Relaxed structures: Fd-3m YRh2(110) on F-43m GaP(110)

1 cell of YRh2(110) on 2 of GaP(110), with [1-10] along [001]; the film is strained by +2.7% and +2.7% in the plane and −2.5% along its normal. The learned potential PET-MAD placed the film on the substrate, for up to three pairs of terminations. DFT then relaxed up to 6 Å on each side of the interface, with the rest of the substrate held and the rest of the film rigid, and the same atoms of each slab alone.

The interface (20 Ga, 20 P, 20 Rh and 10 Y atoms), relaxed in r2SCAN+rVV10:
70
Lattice="0 5.4344 0 -7.6854 0 0 0 0 43.2" pbc="T T F"
P -3.849 1.202 6.566
P -0.006 1.202 6.566
Ga -5.77 2.338 7.166
Ga -1.927 2.338 7.166
Ga -3.843 0.001 8.615
Ga -0.001 0.001 8.615
P -5.766 4.078 8.701
P -1.924 4.078 8.701
P -3.843 1.336 10.592
P -0.001 1.336 10.592
Ga -5.763 2.704 10.63
Ga -1.92 2.704 10.63
Ga -3.843 0 12.528
Ga 0 0 12.528
P -5.764 4.076 12.528
P -1.921 4.076 12.528
P -3.843 1.359 14.45
P 0 1.359 14.45
Ga -5.764 2.717 14.45
Ga -1.921 2.717 14.45
Ga -3.843 0 16.371
Ga 0 0 16.371
P -5.764 4.076 16.371
P -1.921 4.076 16.371
P -3.843 1.359 18.293
P 0 1.359 18.293
Ga -5.764 2.717 18.293
Ga -1.921 2.717 18.293
Ga -3.851 0.002 20.218
P -1.909 4.131 20.16
Ga -7.647 5.416 20.181
P -5.74 4.047 20.274
P -0.035 1.373 22.043
P -3.814 1.359 22.132
Ga -1.97 2.804 22.055
Ga -5.783 2.676 22.23
Ga -7.516 0.289 24.123
Ga -2.734 0.672 24.126
P -2.494 3.751 24.193
P -6.458 3.653 24.321
Rh -0.969 2.227 25.167
Rh -4.528 4.698 25.21
Y -3.851 2.192 26.417
Rh -6.588 0.742 26.483
Rh -6.573 3.442 26.58
Y -1.638 4.928 26.578
Rh -0.787 2.167 27.857
Rh -4.68 4.874 27.858
Rh -2.746 0.821 29.078
Y -5.622 2.14 29.116
Rh -2.717 3.52 29.098
Y -7.45 4.879 29.142
Rh -0.797 2.153 30.401
Rh -4.639 4.874 30.401
Rh -6.56 0.796 31.692
Y -3.654 2.155 31.693
Rh -6.562 3.512 31.693
Y -1.783 4.873 31.694
Rh -0.795 2.15 33.051
Rh -4.641 4.868 33.051
Y -5.657 2.153 34.166
Y -7.461 4.869 34.166
Rh -2.718 0.79 34.286
Rh -2.716 3.508 34.287
Rh -0.876 2.145 35.671
Rh -4.556 4.864 35.67
Rh -6.552 0.794 36.572
Rh -6.562 3.508 36.571
Y -3.792 2.151 36.684
Y -1.64 4.87 36.685

The strained slab of Fd-3m YRh2(110) alone (20 Rh and 10 Y atoms), relaxed in r2SCAN+rVV10:
30
Lattice="0 5.4344 0 -7.6854 0 0 0 0 25.6" pbc="T T F"
Rh -0.914 2.174 7.119
Rh -4.476 4.889 7.12
Y -3.742 2.172 8.068
Y -1.661 4.889 8.065
Rh -6.543 0.813 8.386
Rh -6.544 3.531 8.386
Rh -0.817 2.172 9.618
Rh -4.585 4.889 9.619
Y -5.599 2.174 10.809
Y -7.49 4.891 10.808
Rh -2.701 0.814 10.878
Rh -2.7 3.532 10.879
Rh -0.78 2.172 12.169
Rh -4.623 4.892 12.169
Rh -6.543 0.815 13.46
Y -3.638 2.173 13.461
Rh -6.546 3.53 13.461
Y -1.766 4.891 13.461
Rh -0.778 2.169 14.819
Rh -4.624 4.887 14.819
Y -5.641 2.172 15.934
Y -7.445 4.888 15.934
Rh -2.701 0.808 16.054
Rh -2.699 3.527 16.055
Rh -0.86 2.163 17.439
Rh -4.539 4.883 17.438
Rh -6.536 0.812 18.34
Rh -6.545 3.527 18.339
Y -3.775 2.169 18.451
Y -1.624 4.889 18.453

The interface (20 Ga, 20 P, 20 Rh and 10 Y atoms), relaxed in r2SCAN+rVV10:
70
Lattice="0 5.4344 0 -7.6854 0 0 0 0 44.8" pbc="T T F"
P -3.849 1.202 6.966
P -0.006 1.202 6.966
Ga -5.77 2.338 7.566
Ga -1.927 2.338 7.566
Ga -3.843 0.001 9.016
Ga -0.001 0.001 9.016
P -5.766 4.078 9.102
P -1.924 4.078 9.102
P -3.843 1.336 10.993
P -0.001 1.336 10.993
Ga -5.763 2.704 11.03
Ga -1.92 2.704 11.03
Ga -3.843 0 12.929
Ga 0 0 12.929
P -5.764 4.076 12.929
P -1.921 4.076 12.929
P -3.843 1.359 14.85
P 0 1.359 14.85
Ga -5.764 2.717 14.85
Ga -1.921 2.717 14.85
Ga -3.843 0 16.772
Ga 0 0 16.772
P -5.764 4.076 16.772
P -1.921 4.076 16.772
P -3.843 1.359 18.693
P 0 1.359 18.693
Ga -5.764 2.717 18.693
Ga -1.921 2.717 18.693
Ga -3.834 0.025 20.64
P -5.746 4.097 20.58
P -1.936 4.086 20.616
Ga -0.002 5.419 20.598
P -0.006 1.428 22.46
Ga -5.717 2.71 22.464
Ga -1.948 2.723 22.531
P -3.836 1.325 22.625
P -5.816 4.112 24.335
Ga -0.144 0.159 24.411
P -1.964 4.077 24.471
Ga -3.769 0.095 24.747
Rh -6.886 2.327 25.351
Y -4.023 2.67 26.332
Rh -1.192 0.973 26.642
Rh -1.231 3.62 26.606
Y -6.069 5.309 26.77
Rh -3.266 5.238 27.724
Rh -6.992 2.47 27.902
Y -2.262 2.481 29.091
Rh -5.126 3.851 29.146
Rh -5.059 1.183 29.182
Y -0.434 5.191 29.154
Rh -7.085 2.485 30.395
Rh -3.168 5.183 30.388
Rh -1.272 1.13 31.699
Y -4.177 2.491 31.7
Rh -1.269 3.849 31.699
Y -6.049 5.208 31.699
Rh -7.005 2.485 32.945
Rh -3.187 5.203 33.071
Y -2.228 2.485 34.243
Y -0.347 5.204 34.234
Rh -5.139 1.106 34.322
Rh -5.141 3.864 34.322
Rh -7.07 2.482 35.463
Rh -3.282 5.197 35.725
Rh -1.284 1.131 36.663
Rh -1.28 3.836 36.665
Y -4.193 2.483 36.816
Y -6.337 5.199 36.989
Rh -6.791 2.484 37.936

The strained slab of Fd-3m YRh2(110) alone (20 Rh and 10 Y atoms), relaxed in r2SCAN+rVV10:
30
Lattice="0 5.4344 0 -7.6854 0 0 0 0 25.6" pbc="T T F"
Rh -6.753 2.541 6.536
Y -6.301 5.256 7.492
Y -4.164 2.539 7.674
Rh -1.224 1.192 7.852
Rh -1.224 3.885 7.852
Rh -3.226 5.256 8.854
Rh -6.997 2.538 9.032
Rh -5.094 1.171 10.222
Y -2.196 2.539 10.222
Rh -5.094 3.907 10.222
Y -0.323 5.256 10.245
Rh -7.02 2.539 11.526
Rh -3.172 5.256 11.507
Rh -1.241 1.18 12.806
Y -4.147 2.541 12.807
Rh -1.238 3.899 12.806
Y -6.018 5.257 12.806
Rh -6.974 2.535 14.051
Rh -3.156 5.253 14.178
Y -2.197 2.535 15.35
Y -0.317 5.253 15.341
Rh -5.109 1.156 15.429
Rh -5.111 3.914 15.429
Rh -7.039 2.532 16.57
Rh -3.252 5.247 16.832
Rh -1.253 1.181 17.77
Rh -1.249 3.886 17.772
Y -4.163 2.532 17.923
Y -6.306 5.249 18.096
Rh -6.76 2.534 19.043

The interface (20 Ga, 20 P, 20 Rh and 10 Y atoms), relaxed in r2SCAN+rVV10:
70
Lattice="0 5.4344 0 -7.6854 0 0 0 0 44.8" pbc="T T F"
P -3.849 1.202 7.1
P -0.006 1.202 7.1
Ga -5.77 2.338 7.7
Ga -1.927 2.338 7.7
Ga -3.843 0.001 9.15
Ga -0.001 0.001 9.15
P -5.766 4.078 9.236
P -1.924 4.078 9.236
P -3.843 1.336 11.127
P -0.001 1.336 11.127
Ga -5.763 2.704 11.165
Ga -1.92 2.704 11.165
Ga -3.843 0 13.063
Ga 0 0 13.063
P -5.764 4.076 13.063
P -1.921 4.076 13.063
P -3.843 1.359 14.985
P 0 1.359 14.985
Ga -5.764 2.717 14.985
Ga -1.921 2.717 14.985
Ga -3.843 0 16.906
Ga 0 0 16.906
P -5.764 4.076 16.906
P -1.921 4.076 16.906
P -3.843 1.359 18.827
P 0 1.359 18.827
Ga -5.764 2.717 18.827
Ga -1.921 2.717 18.827
P -5.773 4.119 20.701
Ga -3.819 5.413 20.7
Ga -0.027 0.009 20.786
P -1.918 4.046 20.803
P -3.863 1.389 22.559
Ga -5.817 2.719 22.552
P -0.014 1.348 22.75
Ga -1.932 2.742 22.804
Ga -4.168 5.237 24.192
P -6.019 3.908 24.577
P -2.408 3.853 24.9
Ga -7.006 0.864 25.003
Y -2.393 1.101 26.25
Rh -5.325 2.463 26.264
Y -0.289 3.785 26.497
Rh -5.153 5.275 26.46
Rh -3.168 3.692 27.336
Rh -7.355 1.065 27.434
Y -4.267 0.985 28.894
Rh -1.444 2.352 28.881
Y -6.076 3.707 28.909
Rh -1.398 5.082 28.87
Rh -7.125 1.004 30.047
Rh -3.382 3.755 30.023
Y -2.331 1.017 31.403
Rh -5.239 2.374 31.403
Y -0.459 3.735 31.404
Rh -5.237 5.093 31.403
Rh -7.159 1.019 32.69
Rh -3.316 3.733 32.69
Y -4.281 1.016 34.028
Rh -1.393 2.372 34.033
Y -6.195 3.732 34.027
Rh -1.393 5.09 34.033
Rh -7.194 1.01 35.261
Rh -3.28 3.73 35.254
Rh -5.234 2.368 36.496
Rh -5.237 5.088 36.496
Y -2.464 1.012 36.811
Y -0.321 3.73 36.814
Rh -7.319 1.017 37.718
Rh -3.126 3.729 37.709

The strained slab of Fd-3m YRh2(110) alone (20 Rh and 10 Y atoms), relaxed in r2SCAN+rVV10:
30
Lattice="0 5.4344 0 -7.6854 0 0 0 0 25.6" pbc="T T F"
Y -2.535 1.034 7.118
Y -0.329 3.752 7.118
Rh -5.275 2.394 7.256
Rh -5.273 5.112 7.256
Rh -7.284 1.035 8.184
Rh -3.264 3.752 8.183
Rh -1.432 2.393 9.549
Rh -1.432 5.11 9.549
Y -4.387 1.035 9.635
Y -6.162 3.752 9.636
Rh -7.193 1.034 10.799
Rh -3.356 3.752 10.799
Y -2.368 1.036 12.138
Rh -5.276 2.393 12.137
Y -0.496 3.754 12.138
Rh -5.273 5.112 12.137
Rh -7.196 1.038 13.424
Rh -3.353 3.752 13.424
Y -4.318 1.036 14.762
Rh -1.43 2.392 14.767
Y -6.232 3.751 14.761
Rh -1.43 5.109 14.767
Rh -7.231 1.029 15.995
Rh -3.317 3.749 15.988
Rh -5.271 2.387 17.23
Rh -5.273 5.107 17.23
Y -2.501 1.032 17.545
Y -0.357 3.749 17.548
Rh -3.162 3.748 18.443
Rh -7.356 1.036 18.452
